Relaxed structures from a DFT study of interstitial H near the interface of amorphous HfO2 on amorphous Al2O3

They can include metastable forms and reference structures, such as a clean host or a free molecule. Learned potentials proposed many of the starting structures, and made any amorphous part.

A periodic cell (Al52HHf40O158, net moment 1 μB), relaxed in HSE06:
251
Lattice="11 0 0 0 11 0 0 0 23.3476" pbc="T T T"
Al 3.307 7.166 0.022
O 0.75 4.532 0.136
Hf 0.032 6.565 0.253
Hf 1.175 9.506 0.278
O 2.366 0.176 0.445
Hf 4.664 2.296 0.412
O 9.67 3.084 0.485
O 3.751 5.456 0.528
O 7.074 7.271 0.597
Hf 8.181 1.83 0.77
Hf 4.504 10.008 0.987
Hf 8.024 8.96 1.114
O 1.716 7.639 1.166
O 10.008 8.215 1.154
O 4.404 7.809 1.352
O 8.542 10.963 1.44
O 0.951 1.94 1.617
O 7.474 5.006 1.563
Hf 5.37 5.815 1.842
O 4.266 1.144 1.94
O 5.078 3.74 1.934
O 6.266 9.817 1.867
O 10.194 5.627 1.994
Hf 0.089 3.781 2.137
O 0.776 9.983 2.264
O 7.19 1.84 2.613
O 3.316 9.898 2.585
Hf 2.213 0.653 2.655
O 1.651 4.363 3.096
Hf 2.914 7.941 3.08
Hf 10.63 8.434 3.137
O 8.402 9.018 3.178
Hf 8.456 5.273 3.294
O 3.912 6.209 3.338
Hf 7.324 10.938 3.435
O 9.582 3.512 3.524
O 6.614 6.454 3.501
Hf 5.481 2.593 3.6
O 1.146 7.304 3.708
O 3.621 1.632 4.225
O 9.453 6.962 4.159
O 7.117 3.957 4.305
O 1.279 0.873 4.403
O 9.004 0.613 4.511
H 4.104 0.813 4.488
O 4.554 4.116 4.638
Hf 2.697 5.031 4.645
Hf 7.528 7.901 4.77
O 3.35 8.554 4.905
O 10.759 9.212 4.968
O 6.58 9.768 5.028
Hf 8.471 2.535 5.065
O 6.557 1.612 5.241
Hf 10.801 0.147 5.469
O 1.965 3.406 5.618
Hf 5.759 5.497 5.615
O 7.786 5.989 5.735
O 5.814 7.531 5.878
O 1.367 5.984 6.016
O 4.255 0.224 6.087
O 10.077 5.042 6.097
Hf 10.562 7.146 6.054
Hf 4.721 9.223 6.088
O 10.35 2.113 6.217
Hf 2.686 1.608 6.314
O 8.695 8.468 6.279
O 3.846 5.842 6.432
O 1.436 0.008 6.842
O 8.152 3.146 6.944
Hf 0.635 4.093 6.999
O 4.362 2.774 7.055
Hf 5.733 1.224 7.196
O 0.957 8.18 7.279
O 9.918 10.612 7.388
O 6.295 4.954 7.501
Hf 8.457 5.081 7.484
Hf 7.938 9.805 7.5
O 7.766 0.795 7.572
Hf 2.569 6.905 7.639
O 3.729 8.648 7.847
O 5.893 10.121 7.756
O 1.583 2.413 7.9
O 9.699 6.819 7.867
Hf 9.459 1.779 8.106
O 10.097 3.805 8.436
O 1.54 5.288 8.383
Hf 0.639 9.9 8.353
O 3.787 0.763 8.621
Hf 4.918 4.009 8.659
O 6.005 2.306 8.963
O 4.14 5.87 9.303
O 8.353 9.174 9.297
O 10.995 0.773 9.388
Hf 4.269 9.918 9.425
O 8.365 5.461 9.532
Hf 2.196 1.634 9.669
O 3.208 3.48 9.695
O 2.107 10.303 9.747
Hf 9.422 7.3 9.84
O 2.236 7.273 9.912
O 10.985 8.654 9.899
O 8.896 2.171 10.004
O 5.771 8.443 10.022
Hf 2.208 5.199 10.279
Hf 9.589 4.049 10.529
O 5.811 10.923 10.454
O 0.804 3.773 10.576
O 5.623 3.961 10.795
Hf 5.583 1.868 10.909
Hf 4.523 7.124 10.868
O 10.506 6.028 11.012
Hf 7.244 9.578 11.03
O 3.615 8.932 11.229
Hf 10.179 0.838 11.313
O 3.693 1.464 11.259
Hf 1.506 8.861 11.34
O 8.369 7.857 11.472
O 1.266 1.432 11.618
O 8.229 0.26 11.748
O 8.238 4.416 12.045
O 3.203 5.93 12.006
O 6.135 6.479 12.012
O 10.162 2.701 12.122
Al 6.513 4.742 12.054
O 10.977 10.092 12.099
Al 0.863 3.17 12.246
O 6.454 2.056 12.717
Al 2.724 1.195 12.755
Al 10.732 6.254 12.768
O 1.103 7.424 12.821
Al 7.48 7.315 12.956
O 6.835 9.076 12.971
O 0.626 4.761 13.118
O 2.116 10.447 13.225
Al 8.1 1.302 13.326
O 2.231 2.899 13.373
O 9.053 6.32 13.553
Al 2.726 6.588 13.625
O 4.232 0.635 13.664
O 9.814 0.716 13.659
O 6.567 4.583 13.844
Al 0.327 10.648 13.866
Al 8.355 4.521 13.963
O 3.516 8.179 13.997
Al 5.617 1.519 14.217
O 8.613 2.784 14.287
Al 3.559 10.002 14.267
O 7.01 0.437 14.521
O 4.358 5.857 14.479
Al 6.817 9.668 14.647
Al 1.501 4.072 14.687
O 6.737 7.304 14.724
O 0.845 1.182 14.885
Al 10.202 2.095 14.902
Al 4.874 7.521 15.015
Al 5.374 4.603 15.119
O 1.935 5.819 15.074
O 10.802 9.616 15.202
O 10.811 3.786 15.347
O 5.157 9.484 15.276
O 5.215 2.8 15.381
O 8.21 9.153 15.61
O 8.402 5.184 15.783
O 3.045 10.79 15.781
Al 8.192 7.277 15.872
Al 2.171 1.327 16.04
O 2.382 3.178 15.991
O 9.963 7.057 16.192
O 9.617 1.185 16.304
Al 9.302 10.39 16.341
Al 10.222 5.164 16.428
Al 0.036 8.433 16.493
O 4.309 7.337 16.681
Al 2.243 6.239 16.809
O 5.832 4.869 16.872
Al 4.333 10.303 16.992
O 1.608 7.909 17.144
Al 5.491 2.407 17.151
O 5.276 0.735 17.285
Al 7.618 4.653 17.323
O 7.236 2.84 17.36
O 0.695 5.496 17.352
O 7.351 7.147 17.473
Al 8.493 1.635 17.552
O 10.336 9.679 17.619
O 8.002 10.956 17.606
O 2.458 1.538 17.747
Al 2.518 3.377 17.78
Al 5.614 7.621 17.805
O 9.559 4.37 17.925
O 3.171 5.168 17.889
O 5.523 9.341 18.01
O 2.955 10.063 18.201
O 4.386 3.163 18.403
Al 4.882 4.98 18.441
Al 2.107 8.65 18.676
Al 6.872 10.23 18.701
O 1.142 3.543 18.94
Al 0.13 5.05 19.031
O 9.128 2.039 19.117
O 7.599 5.117 19.062
Al 2.674 0.5 19.247
O 5.312 6.579 19.165
Al 10.68 10.364 19.22
Al 7.997 6.953 19.265
O 9.72 6.868 19.502
O 7.629 8.832 19.504
O 0.843 0.619 19.551
Al 8.799 3.826 19.568
O 0.666 8.977 19.66
O 3.047 7.922 19.943
O 1.107 6.252 19.964
O 6.688 0.422 20.075
Al 0.984 2.298 20.174
O 2.736 1.995 20.272
O 5.338 4.433 20.255
Al 3.96 3.217 20.383
O 9.422 10.751 20.361
Al 8.254 1.268 20.506
O 10.233 4.24 20.533
Al 10.995 7.552 20.451
O 3.769 10.647 20.538
O 7.812 3.025 20.829
Al 2.682 6.321 20.78
Al 5.711 6.082 20.972
O 7.259 6.963 21.003
O 2.975 4.547 21.112
Al 3.975 8.89 21.137
Al 5.278 0.302 21.25
Al 7.236 8.7 21.217
O 5.048 2.247 21.416
O 5.657 9.376 21.518
Al 6.378 3.479 21.638
O 4.319 6.97 21.708
O 0.463 2.437 21.876
Al 9.51 10.605 22.11
O 0.063 8.1 22.159
O 8.473 1.006 22.27
Al 10.364 3.893 22.339
O 6.382 5.088 22.397
O 1.938 6.369 22.429
O 8.363 9.296 22.439
O 9.434 5.562 22.714
O 3.13 8.968 22.78
O 0.049 10.951 22.83
Al 2.501 4.586 22.886
O 5.172 0.392 23.03
Al 1.323 1.574 23.226
O 2.805 2.822 23.201
O 6.617 2.707 23.287
Al 7.758 5.761 23.299

A periodic cell (Al52HHf40O158, charge -1), relaxed in HSE06:
251
Lattice="11 0 0 0 11 0 0 0 23.3476" pbc="T T T"
O 0.729 4.545 0.103
Al 3.424 7.171 0.055
Hf 10.962 6.577 0.202
Hf 1.177 9.569 0.339
Hf 4.705 2.263 0.434
O 2.413 0.217 0.48
O 9.673 3.039 0.52
O 3.791 5.483 0.597
O 6.923 7.219 0.624
Hf 8.168 1.778 0.816
Hf 4.436 10.037 1.066
O 1.306 7.716 1.245
O 9.762 8.032 1.231
Hf 7.945 8.918 1.176
O 8.509 10.906 1.441
O 4.345 7.836 1.485
O 0.976 1.961 1.627
O 7.496 4.995 1.603
O 5.091 3.709 1.938
Hf 5.458 5.811 1.876
O 4.359 1.076 1.981
O 10.233 5.614 2.033
O 6.18 9.858 1.973
Hf 0.07 3.769 2.118
O 0.601 10.026 2.204
O 7.06 1.717 2.603
O 3.14 9.887 2.639
Hf 2.278 0.762 2.727
O 1.702 4.383 2.967
Hf 10.964 8.194 2.975
O 8.256 9.046 3.228
Hf 8.506 5.291 3.36
O 9.573 3.475 3.514
O 4.175 6.236 3.516
O 6.716 6.495 3.491
Hf 3.337 8.056 3.541
Hf 7.325 10.878 3.527
Hf 5.314 2.586 3.652
O 1.561 7.195 3.698
O 3.485 1.771 4.099
O 9.572 6.994 4.112
H 4.837 9.173 4.203
O 7.095 3.944 4.309
O 9.019 0.546 4.4
O 1.24 0.87 4.411
Hf 2.636 5.078 4.528
O 4.538 4.136 4.606
Hf 7.633 7.911 4.817
O 10.95 9.086 4.82
Hf 8.449 2.477 5.005
O 6.493 1.472 5.067
Hf 10.787 0.007 5.417
O 6.855 9.828 5.355
O 1.9 3.475 5.516
Hf 5.82 5.505 5.502
O 7.892 5.951 5.615
O 3.237 8.055 5.58
O 5.906 7.522 5.913
Hf 2.633 1.583 6.05
O 1.44 6.007 5.969
O 4.188 0.176 6.09
O 10.281 2 6.115
O 10.161 5.064 6.073
Hf 10.609 7.178 6.067
Hf 4.787 9.234 6.18
O 8.861 8.459 6.281
O 3.97 5.552 6.65
O 8.175 3.146 6.847
O 1.419 10.982 6.772
O 4.298 2.725 6.853
Hf 0.724 4.162 7.01
Hf 5.624 1.218 7.251
O 0.952 8.201 7.309
O 9.909 10.613 7.346
O 6.394 4.975 7.393
Hf 8.517 5.067 7.444
Hf 7.92 9.845 7.391
O 7.721 0.83 7.535
Hf 2.688 7.017 7.468
O 1.623 2.413 7.796
O 5.873 10.127 7.803
O 9.728 6.793 7.862
Hf 9.46 1.785 8.029
O 3.775 8.691 7.996
Hf 4.74 4.19 8.288
O 1.608 5.41 8.335
O 10.124 3.805 8.373
Hf 0.663 9.938 8.35
O 3.91 0.836 8.691
O 5.923 2.539 8.809
O 8.304 9.17 9.223
O 10.997 0.812 9.329
O 4.136 5.973 9.296
O 8.378 5.467 9.49
Hf 4.307 9.985 9.517
Hf 2.227 1.703 9.606
O 3.254 3.534 9.598
O 2.127 10.372 9.734
Hf 9.418 7.346 9.808
O 8.894 2.212 9.941
O 10.964 8.716 9.889
O 2.202 7.336 10.046
O 5.769 8.515 10.098
Hf 2.239 5.282 10.238
O 5.888 0.048 10.433
O 0.84 3.837 10.537
Hf 9.578 4.081 10.492
Hf 5.515 2.058 10.763
O 5.571 4.063 10.877
Hf 4.518 7.171 10.901
O 10.487 6.068 11
Hf 7.276 9.65 10.995
O 3.677 1.528 11.245
Hf 10.208 0.874 11.261
Hf 1.513 8.887 11.342
O 3.619 9 11.289
O 8.385 7.907 11.455
O 1.271 1.483 11.566
O 8.293 0.291 11.724
O 8.251 4.475 12.035
O 3.212 5.948 12.028
O 6.142 6.548 12.042
O 10.165 2.738 12.068
Al 6.52 4.808 12.07
O 10.975 10.139 12.092
Al 0.863 3.22 12.206
O 6.449 2.07 12.617
Al 2.715 1.232 12.727
Al 10.724 6.291 12.75
O 1.094 7.46 12.846
Al 7.493 7.387 12.943
O 6.867 9.139 12.961
O 0.6 4.788 13.118
O 2.099 10.497 13.235
Al 8.101 1.35 13.265
O 2.198 2.92 13.37
O 9.052 6.373 13.562
Al 2.714 6.619 13.631
O 4.209 0.676 13.662
O 9.815 0.765 13.658
O 6.581 4.62 13.855
Al 8.366 4.565 13.947
Al 0.31 10.688 13.859
O 3.505 8.212 14.018
Al 5.618 1.573 14.123
O 8.618 2.828 14.255
Al 3.55 10.044 14.264
O 7.007 0.498 14.484
O 4.354 5.888 14.496
Al 6.819 9.73 14.63
Al 1.484 4.086 14.68
O 6.735 7.345 14.723
O 0.828 1.207 14.913
Al 10.186 2.121 14.901
Al 4.878 7.556 15.016
Al 5.373 4.627 15.11
O 1.923 5.835 15.082
O 10.794 9.648 15.206
O 5.163 9.527 15.276
O 5.22 2.819 15.35
O 10.805 3.811 15.364
O 8.2 9.191 15.609
O 8.405 5.21 15.791
O 3.039 10.806 15.796
Al 8.187 7.308 15.863
Al 2.164 1.345 16.044
O 2.377 3.198 15.996
O 9.958 7.089 16.204
O 9.588 1.212 16.302
Al 9.304 10.415 16.335
Al 10.212 5.185 16.44
Al 0.035 8.464 16.494
O 4.315 7.374 16.687
Al 2.22 6.252 16.813
O 5.825 4.883 16.87
Al 4.34 10.317 16.992
Al 5.477 2.421 17.124
O 1.604 7.928 17.159
O 5.261 0.755 17.313
Al 7.61 4.66 17.318
O 7.222 2.85 17.362
O 0.675 5.527 17.382
O 7.351 7.157 17.476
Al 8.472 1.64 17.558
O 10.335 9.71 17.625
O 7.996 10.96 17.62
O 2.435 1.552 17.758
Al 2.514 3.391 17.785
Al 5.617 7.633 17.811
O 9.549 4.362 17.931
O 3.157 5.193 17.894
O 5.527 9.353 18.025
O 2.965 10.073 18.226
O 4.371 3.18 18.389
Al 4.868 4.988 18.435
Al 2.108 8.663 18.693
Al 6.879 10.228 18.719
O 1.145 3.568 18.957
O 9.116 2.021 19.127
Al 0.107 5.066 19.055
O 7.586 5.11 19.065
O 5.307 6.586 19.171
Al 10.668 10.378 19.237
Al 2.662 0.518 19.257
Al 7.992 6.942 19.261
O 9.722 6.824 19.473
O 7.646 8.823 19.513
O 0.831 0.634 19.569
Al 8.785 3.811 19.566
O 0.649 8.977 19.658
O 1.081 6.238 20.049
O 3.017 7.929 19.992
O 6.682 0.418 20.095
Al 0.969 2.319 20.188
O 2.726 2.017 20.283
O 5.319 4.431 20.258
Al 3.941 3.24 20.423
Al 10.958 7.558 20.44
O 9.409 10.733 20.393
Al 8.253 1.252 20.529
O 10.223 4.201 20.541
O 3.728 10.658 20.584
O 7.8 3.01 20.832
Al 2.657 6.34 20.852
Al 5.71 6.074 20.973
O 7.259 6.951 21.006
O 2.972 4.575 21.185
Al 7.226 8.689 21.221
Al 3.955 8.902 21.171
Al 5.268 0.283 21.264
O 5.031 2.246 21.449
O 5.644 9.37 21.471
Al 6.375 3.464 21.648
O 4.342 6.981 21.738
O 0.478 2.432 21.901
O 10.94 8.086 22.136
Al 9.485 10.565 22.15
O 8.467 0.991 22.299
Al 10.34 3.864 22.355
O 6.36 5.067 22.402
O 1.983 6.442 22.535
O 8.302 9.28 22.484
O 9.361 5.489 22.72
O 0.046 10.935 22.814
O 3.152 8.95 22.86
O 5.171 0.346 23.045
Al 2.514 4.617 22.965
Al 1.367 1.609 23.25
O 6.633 2.688 23.293
O 2.843 2.849 23.256
Al 7.721 5.738 23.329

A periodic cell (Al52HHf40O158, charge -1), relaxed in HSE06:
251
Lattice="11 0 0 0 11 0 0 0 23.3476" pbc="T T T"
Al 3.326 7.14 0.043
O 0.752 4.512 0.132
Hf 0.04 6.547 0.26
Hf 1.183 9.497 0.318
Hf 4.668 2.281 0.409
O 2.374 0.159 0.455
O 9.668 3.062 0.502
O 3.764 5.413 0.537
O 7.13 7.274 0.552
Hf 8.162 1.832 0.822
Hf 4.494 9.987 0.992
Hf 8.037 8.938 1.103
O 1.724 7.611 1.167
O 10.002 8.184 1.16
O 4.406 7.761 1.384
O 8.534 10.961 1.462
O 0.972 1.939 1.633
O 7.441 4.978 1.558
O 4.275 1.1 1.906
Hf 5.33 5.713 1.914
O 6.27 9.771 1.851
O 5.041 3.661 1.982
O 10.188 5.602 1.98
Hf 0.091 3.76 2.147
O 0.748 9.947 2.268
O 3.293 9.864 2.576
Hf 2.26 0.675 2.705
O 7.123 1.792 2.658
O 1.651 4.415 3.065
Hf 2.903 7.919 3.1
Hf 10.617 8.424 3.147
O 8.376 8.999 3.19
Hf 8.461 5.26 3.274
O 3.919 6.191 3.401
Hf 7.288 10.881 3.426
O 9.57 3.476 3.502
O 6.635 6.439 3.503
H 5.477 0.346 3.693
Hf 5.277 2.381 3.655
O 1.123 7.296 3.699
O 3.397 1.742 4.09
O 9.437 6.938 4.161
O 1.183 0.823 4.397
O 7.167 4.026 4.352
O 8.912 0.598 4.525
O 4.572 4.087 4.621
Hf 2.686 4.964 4.652
Hf 7.533 7.884 4.809
O 3.305 8.524 4.933
O 10.718 9.192 4.976
Hf 8.394 2.548 5.069
O 6.669 9.771 5.179
O 6.464 1.728 5.337
Hf 10.704 0.127 5.474
O 1.837 3.396 5.549
Hf 5.8 5.467 5.567
O 7.785 6.04 5.806
O 5.728 7.5 5.792
O 1.424 6.006 6.014
O 4.177 0.205 6.096
Hf 2.591 1.526 6.055
O 10.09 5.044 6.106
Hf 10.554 7.127 6.069
Hf 4.685 9.237 6.095
O 10.302 2.091 6.218
O 8.71 8.441 6.32
O 3.884 5.574 6.64
O 1.375 10.971 6.793
O 4.193 2.714 6.907
O 8.163 3.153 6.954
Hf 0.618 4.042 7.015
Hf 5.607 1.235 7.238
O 0.925 8.177 7.29
O 9.846 10.634 7.393
O 6.308 4.929 7.472
Hf 8.45 5.077 7.511
Hf 7.866 9.826 7.452
O 7.665 0.815 7.642
Hf 2.527 6.902 7.676
O 1.596 2.358 7.842
O 3.718 8.616 7.85
O 5.825 10.095 7.775
O 9.718 6.786 7.892
Hf 9.388 1.781 8.109
Hf 4.641 4.134 8.301
Hf 0.6 9.921 8.333
O 1.583 5.205 8.363
O 10.083 3.798 8.455
O 3.869 0.768 8.718
O 5.853 2.53 8.848
O 4.074 5.94 9.308
O 8.274 9.159 9.255
O 10.974 0.782 9.372
Hf 4.298 9.895 9.446
Hf 2.213 1.635 9.622
O 8.338 5.47 9.554
O 3.213 3.491 9.687
O 2.098 10.285 9.715
O 2.002 7.238 9.837
Hf 9.381 7.322 9.837
O 10.899 8.722 9.887
O 8.858 2.19 10.014
O 5.784 8.451 10.06
Hf 2.179 5.222 10.294
Hf 9.571 4.057 10.54
O 5.827 10.987 10.454
O 0.776 3.806 10.584
Hf 5.489 2.025 10.79
Hf 4.629 7.059 10.904
O 5.527 4.039 10.966
O 10.471 6.06 11.024
Hf 7.246 9.638 11.027
O 3.579 8.817 11.169
Hf 10.208 0.83 11.298
O 3.665 1.484 11.269
Hf 1.472 8.816 11.269
O 8.386 7.915 11.494
O 1.262 1.45 11.597
O 8.283 0.248 11.752
O 3.186 5.993 11.992
O 10.151 2.693 12.12
O 8.266 4.445 12.094
Al 6.537 4.74 12.133
O 6.196 6.494 12.074
O 0.003 10.094 12.1
Al 0.848 3.175 12.241
O 6.465 2.051 12.632
Al 2.717 1.209 12.751
Al 10.721 6.274 12.771
O 1.096 7.439 12.828
Al 7.516 7.37 12.978
O 6.825 9.111 12.979
O 0.611 4.775 13.117
Al 8.112 1.327 13.288
O 2.125 10.482 13.251
O 2.211 2.913 13.375
O 9.064 6.364 13.59
Al 2.714 6.632 13.621
O 4.23 0.661 13.671
O 9.823 0.718 13.675
O 6.597 4.582 13.908
Al 0.34 10.653 13.866
Al 8.382 4.535 13.997
O 3.528 8.207 14.006
Al 5.631 1.561 14.14
O 8.624 2.791 14.291
Al 3.567 10.035 14.277
O 7.014 0.48 14.503
O 4.367 5.87 14.469
Al 6.822 9.716 14.647
Al 1.498 4.087 14.682
O 6.748 7.323 14.739
O 0.849 1.193 14.902
Al 10.206 2.096 14.906
Al 4.889 7.536 15.011
Al 5.364 4.608 15.133
O 1.942 5.837 15.071
O 10.819 9.625 15.215
O 5.17 9.508 15.294
O 5.216 2.795 15.374
O 10.813 3.8 15.352
O 8.219 9.179 15.603
O 8.426 5.193 15.805
O 3.063 10.809 15.799
Al 8.204 7.301 15.875
Al 2.181 1.341 16.04
O 2.387 3.195 15.991
O 9.971 7.074 16.218
O 9.63 1.198 16.32
Al 9.32 10.404 16.34
Al 10.234 5.174 16.443
Al 0.048 8.447 16.507
O 4.313 7.34 16.675
Al 2.258 6.249 16.808
O 5.838 4.88 16.876
Al 4.347 10.305 17.002
Al 5.498 2.393 17.142
O 1.617 7.915 17.157
Al 7.621 4.654 17.326
O 5.296 0.726 17.351
O 7.239 2.844 17.355
O 0.713 5.501 17.358
O 7.36 7.16 17.477
Al 8.496 1.639 17.558
O 10.344 9.692 17.63
O 8.007 10.961 17.605
O 2.468 1.545 17.748
Al 2.528 3.383 17.779
Al 5.618 7.615 17.803
O 9.584 4.371 17.941
O 3.181 5.172 17.887
O 5.528 9.332 18.023
O 2.963 10.061 18.209
O 4.393 3.163 18.393
Al 4.888 4.975 18.443
Al 2.113 8.653 18.692
Al 6.871 10.243 18.7
O 1.159 3.543 18.948
Al 0.144 5.046 19.038
O 9.124 2.042 19.124
O 7.613 5.121 19.06
Al 2.685 0.502 19.248
O 5.312 6.576 19.162
Al 10.685 10.37 19.236
Al 8.012 6.965 19.26
O 9.733 6.866 19.505
O 7.657 8.852 19.502
O 0.855 0.622 19.552
Al 8.812 3.83 19.575
O 0.668 8.978 19.672
O 1.119 6.248 19.974
O 3.05 7.92 19.958
O 6.701 0.424 20.087
Al 0.996 2.299 20.186
O 5.346 4.427 20.247
O 2.749 1.992 20.273
Al 3.973 3.211 20.382
O 9.439 10.777 20.384
Al 8.262 1.275 20.526
O 10.252 4.227 20.54
Al 0.004 7.546 20.462
O 3.773 10.64 20.547
O 7.826 3.033 20.841
Al 2.695 6.312 20.793
Al 5.726 6.078 20.965
O 7.265 6.97 20.978
O 2.985 4.535 21.113
Al 7.254 8.704 21.212
Al 3.985 8.881 21.151
Al 5.287 0.289 21.254
O 5.06 2.241 21.417
O 5.669 9.367 21.504
Al 6.387 3.473 21.644
O 4.331 6.952 21.713
O 0.465 2.416 21.886
Al 9.513 10.629 22.135
O 0.069 8.075 22.169
O 8.469 1.021 22.301
Al 10.363 3.873 22.352
O 6.399 5.084 22.376
O 1.957 6.348 22.44
O 8.374 9.311 22.436
O 9.435 5.533 22.717
O 3.158 8.948 22.801
Al 2.502 4.563 22.887
O 0.056 10.94 22.854
O 5.182 0.373 23.028
Al 1.326 1.552 23.246
O 2.808 2.801 23.193
O 6.616 2.71 23.299
Al 7.76 5.739 23.307
